Relaxed structures from a DFT study of MoO(NH3)(OH) adsorbed on Mo/N-terminated β-Mo2N(001)

They can include metastable forms and reference structures, such as a clean host or a free molecule. Learned potentials proposed many of the starting structures, and made any amorphous part.

A slab (H4Mo73N37O2), relaxed in rev-vdW-DF2 with the first 72 atoms held:
116
Lattice="12.0037 0 0 -3.0009 9.0027 0 0 0 27.5" pbc="T T F"
Mo 1.511 1.5 6
Mo 7.512 1.5 6
Mo -1.49 4.501 6
Mo 4.511 4.501 6
Mo 1.51 7.502 6
Mo 7.512 7.502 6
N 0.01 0 6.094
N 6.012 0 6.094
N 3.011 3.001 6.094
N 9.013 3.001 6.094
N 0.01 6.002 6.094
N 6.012 6.002 6.094
Mo 4.511 1.5 6.189
Mo 10.513 1.5 6.189
Mo 1.511 4.501 6.189
Mo 7.512 4.501 6.189
Mo -1.49 7.502 6.189
Mo 4.511 7.502 6.189
Mo 3.011 0 7.997
Mo 9.013 0 7.997
Mo 0.01 3.001 7.997
Mo 6.012 3.001 7.997
Mo 3.011 6.002 7.997
Mo 9.013 6.002 7.997
N 1.511 1.5 8.091
N 7.512 1.5 8.091
N -1.49 4.501 8.091
N 4.511 4.501 8.091
N 1.51 7.502 8.091
N 7.512 7.502 8.091
Mo 0.01 0 8.185
Mo 6.012 0 8.185
Mo 3.011 3.001 8.185
Mo 9.013 3.001 8.185
Mo 0.01 6.002 8.185
Mo 6.012 6.002 8.185
Mo 4.511 1.5 9.993
Mo 10.513 1.5 9.993
Mo 1.511 4.501 9.993
Mo 7.512 4.501 9.993
Mo -1.49 7.502 9.993
Mo 4.511 7.502 9.993
N 3.011 0 10.088
N 9.013 0 10.088
N 0.01 3.001 10.088
N 6.012 3.001 10.088
N 3.011 6.002 10.088
N 9.013 6.002 10.088
Mo 1.511 1.5 10.182
Mo 7.512 1.5 10.182
Mo -1.49 4.501 10.182
Mo 4.511 4.501 10.182
Mo 1.51 7.502 10.182
Mo 7.512 7.502 10.182
Mo 0.01 0 11.99
Mo 6.012 0 11.99
Mo 3.011 3.001 11.99
Mo 9.013 3.001 11.99
Mo 0.01 6.002 11.99
Mo 6.012 6.002 11.99
N 4.511 1.5 12.084
N 10.513 1.5 12.084
N 1.511 4.501 12.084
N 7.512 4.501 12.084
N -1.49 7.502 12.084
N 4.511 7.502 12.084
Mo 3.011 0 12.178
Mo 9.013 0 12.178
Mo 0.01 3.001 12.178
Mo 6.012 3.001 12.178
Mo 3.011 6.002 12.178
Mo 9.013 6.002 12.178
N 0.011 0.008 14.028
N 0.015 5.996 14.026
N 3.009 9.002 14.048
Mo 1.494 1.501 14.123
N 3.024 2.991 14.051
N 8.998 3.01 14.057
N 6.016 6.007 14.062
Mo 1.522 7.478 14.07
Mo 7.494 1.508 14.165
Mo 4.574 1.56 14.233
Mo -1.491 4.538 14.153
Mo 4.525 4.491 14.164
Mo 7.542 7.511 14.165
Mo 10.511 1.521 14.254
Mo 1.508 4.49 14.257
Mo 7.477 4.48 14.253
Mo -1.517 7.468 14.259
Mo 4.503 7.496 14.261
Mo 8.99 0.002 15.972
Mo 0.008 2.998 15.971
Mo 3.021 3.035 16.045
Mo 6.006 2.998 15.992
Mo 9.02 2.979 16.048
Mo 3.021 6.01 15.969
Mo 6.052 0.027 16.051
Mo -0.052 5.986 16.148
Mo 5.975 6.009 16.059
Mo 9.071 6.082 16.063
Mo -0.068 8.907 16.136
Mo -2.984 8.955 16.116
N 1.504 1.565 16.244
N 1.566 7.495 16.179
N 10.482 4.459 16.298
N 7.454 7.506 16.299
N 7.514 1.524 16.354
N 4.523 4.494 16.352
Mo -1.266 7.691 17.902
O -0.137 6.243 18.148
O -2.855 8.98 18.261
H 8.321 8.681 18.68
N -0.649 8.307 20.013
H 0.361 8.159 20.081
H 2.15 0.291 20.19
H -1.099 7.747 20.743

A slab (H4Mo73N37O2), relaxed in rev-vdW-DF2 with the first 72 atoms held:
116
Lattice="12.0037 0 0 -3.0009 9.0027 0 0 0 27.5" pbc="T T F"
Mo 1.511 1.5 6
Mo 7.512 1.5 6
Mo -1.49 4.501 6
Mo 4.511 4.501 6
Mo 1.51 7.502 6
Mo 7.512 7.502 6
N 0.01 0 6.094
N 6.012 0 6.094
N 3.011 3.001 6.094
N 9.013 3.001 6.094
N 0.01 6.002 6.094
N 6.012 6.002 6.094
Mo 4.511 1.5 6.189
Mo 10.513 1.5 6.189
Mo 1.511 4.501 6.189
Mo 7.512 4.501 6.189
Mo -1.49 7.502 6.189
Mo 4.511 7.502 6.189
Mo 3.011 0 7.997
Mo 9.013 0 7.997
Mo 0.01 3.001 7.997
Mo 6.012 3.001 7.997
Mo 3.011 6.002 7.997
Mo 9.013 6.002 7.997
N 1.511 1.5 8.091
N 7.512 1.5 8.091
N -1.49 4.501 8.091
N 4.511 4.501 8.091
N 1.51 7.502 8.091
N 7.512 7.502 8.091
Mo 0.01 0 8.185
Mo 6.012 0 8.185
Mo 3.011 3.001 8.185
Mo 9.013 3.001 8.185
Mo 0.01 6.002 8.185
Mo 6.012 6.002 8.185
Mo 4.511 1.5 9.993
Mo 10.513 1.5 9.993
Mo 1.511 4.501 9.993
Mo 7.512 4.501 9.993
Mo -1.49 7.502 9.993
Mo 4.511 7.502 9.993
N 3.011 0 10.088
N 9.013 0 10.088
N 0.01 3.001 10.088
N 6.012 3.001 10.088
N 3.011 6.002 10.088
N 9.013 6.002 10.088
Mo 1.511 1.5 10.182
Mo 7.512 1.5 10.182
Mo -1.49 4.501 10.182
Mo 4.511 4.501 10.182
Mo 1.51 7.502 10.182
Mo 7.512 7.502 10.182
Mo 0.01 0 11.99
Mo 6.012 0 11.99
Mo 3.011 3.001 11.99
Mo 9.013 3.001 11.99
Mo 0.01 6.002 11.99
Mo 6.012 6.002 11.99
N 4.511 1.5 12.084
N 10.513 1.5 12.084
N 1.511 4.501 12.084
N 7.512 4.501 12.084
N -1.49 7.502 12.084
N 4.511 7.502 12.084
Mo 3.011 0 12.178
Mo 9.013 0 12.178
Mo 0.01 3.001 12.178
Mo 6.012 3.001 12.178
Mo 3.011 6.002 12.178
Mo 9.013 6.002 12.178
N 5.996 0.015 14.044
N 9.016 2.997 14.026
N 6.005 6.004 14.028
Mo 7.528 1.494 14.069
N 3.007 3.003 14.055
Mo 4.506 4.526 14.114
N 0.012 6.002 14.06
N -2.984 8.988 14.06
Mo 4.443 1.447 14.233
Mo 1.52 1.491 14.168
Mo 10.489 4.492 14.154
Mo 1.498 7.518 14.161
Mo 7.513 7.462 14.169
Mo 10.511 1.494 14.254
Mo 1.519 4.512 14.264
Mo 7.55 4.529 14.259
Mo -1.461 7.531 14.253
Mo 4.503 7.519 14.254
Mo 3.007 0.011 15.992
Mo 8.995 0.006 15.959
Mo 0.03 3.006 15.973
Mo 2.997 6.006 15.976
Mo 2.987 8.967 16.042
Mo -0.008 0.036 16.051
Mo 2.982 2.985 16.054
Mo 6.102 3.089 16.136
Mo 8.941 5.935 16.064
Mo 0.028 6.008 16.055
Mo 6.065 6.006 16.115
N 7.503 1.456 16.185
Mo 9.026 3.062 16.151
N 4.442 4.527 16.227
N -1.432 4.514 16.291
N 7.527 7.553 16.315
N 1.506 1.492 16.358
N 1.484 7.515 16.352
Mo 7.325 4.278 17.9
O 8.765 3.132 18.149
O 6.049 5.878 18.258
H 6.367 6.7 18.672
H 6.034 2.941 19.957
N 6.764 3.656 20.029
H 7.59 3.225 20.454
H 6.414 4.402 20.636

A slab (H4Mo73N37O2), relaxed in rev-vdW-DF2 with the first 72 atoms held:
116
Lattice="12.0037 0 0 -3.0009 9.0027 0 0 0 27.5" pbc="T T F"
Mo 1.511 1.5 6
Mo 7.512 1.5 6
Mo -1.49 4.501 6
Mo 4.511 4.501 6
Mo 1.51 7.502 6
Mo 7.512 7.502 6
N 0.01 0 6.094
N 6.012 0 6.094
N 3.011 3.001 6.094
N 9.013 3.001 6.094
N 0.01 6.002 6.094
N 6.012 6.002 6.094
Mo 4.511 1.5 6.189
Mo 10.513 1.5 6.189
Mo 1.511 4.501 6.189
Mo 7.512 4.501 6.189
Mo -1.49 7.502 6.189
Mo 4.511 7.502 6.189
Mo 3.011 0 7.997
Mo 9.013 0 7.997
Mo 0.01 3.001 7.997
Mo 6.012 3.001 7.997
Mo 3.011 6.002 7.997
Mo 9.013 6.002 7.997
N 1.511 1.5 8.091
N 7.512 1.5 8.091
N -1.49 4.501 8.091
N 4.511 4.501 8.091
N 1.51 7.502 8.091
N 7.512 7.502 8.091
Mo 0.01 0 8.185
Mo 6.012 0 8.185
Mo 3.011 3.001 8.185
Mo 9.013 3.001 8.185
Mo 0.01 6.002 8.185
Mo 6.012 6.002 8.185
Mo 4.511 1.5 9.993
Mo 10.513 1.5 9.993
Mo 1.511 4.501 9.993
Mo 7.512 4.501 9.993
Mo -1.49 7.502 9.993
Mo 4.511 7.502 9.993
N 3.011 0 10.088
N 9.013 0 10.088
N 0.01 3.001 10.088
N 6.012 3.001 10.088
N 3.011 6.002 10.088
N 9.013 6.002 10.088
Mo 1.511 1.5 10.182
Mo 7.512 1.5 10.182
Mo -1.49 4.501 10.182
Mo 4.511 4.501 10.182
Mo 1.51 7.502 10.182
Mo 7.512 7.502 10.182
Mo 0.01 0 11.99
Mo 6.012 0 11.99
Mo 3.011 3.001 11.99
Mo 9.013 3.001 11.99
Mo 0.01 6.002 11.99
Mo 6.012 6.002 11.99
N 4.511 1.5 12.084
N 10.513 1.5 12.084
N 1.511 4.501 12.084
N 7.512 4.501 12.084
N -1.49 7.502 12.084
N 4.511 7.502 12.084
Mo 3.011 0 12.178
Mo 9.013 0 12.178
Mo 0.01 3.001 12.178
Mo 6.012 3.001 12.178
Mo 3.011 6.002 12.178
Mo 9.013 6.002 12.178
N 0.007 0.002 14.049
N -0.006 6.02 14.048
Mo 1.503 1.528 14.129
N 2.998 3.009 14.054
N 9.011 2.996 14.054
N 6.023 5.978 14.051
Mo 1.534 7.503 14.132
N 3.022 8.993 14.052
Mo 7.514 1.475 14.152
Mo -1.504 4.513 14.152
Mo 4.496 4.49 14.159
Mo 4.511 7.481 14.248
Mo 7.523 7.491 14.15
Mo 4.509 1.496 14.25
Mo 10.512 1.502 14.258
Mo 1.508 4.518 14.25
Mo 7.557 4.538 14.256
Mo -1.542 7.462 14.252
Mo 11.972 0.004 16.043
Mo 0.007 3.002 15.98
Mo 6.021 3.004 16.036
Mo 9.059 3.012 16.049
Mo 0.023 5.959 16.038
Mo 3.014 6.003 15.985
Mo 9.011 6.001 15.984
Mo 6.011 6.061 16.044
Mo 6.014 9.001 15.985
Mo 3.001 0.004 16.053
Mo 5.931 0.074 16.114
Mo 3.096 2.929 16.11
N 1.448 1.528 16.258
N 7.586 1.487 16.273
N -1.492 4.52 16.345
N 4.52 4.557 16.289
N 1.522 7.448 16.263
N 7.526 7.497 16.345
Mo 4.503 1.46 17.816
O 3.179 0.178 18.049
O 5.936 2.91 18.167
H 5.72 3.789 18.531
N 4.505 1.325 20.096
H 3.944 0.492 20.296
H 5.444 1.207 20.485
H 4.066 2.127 20.556
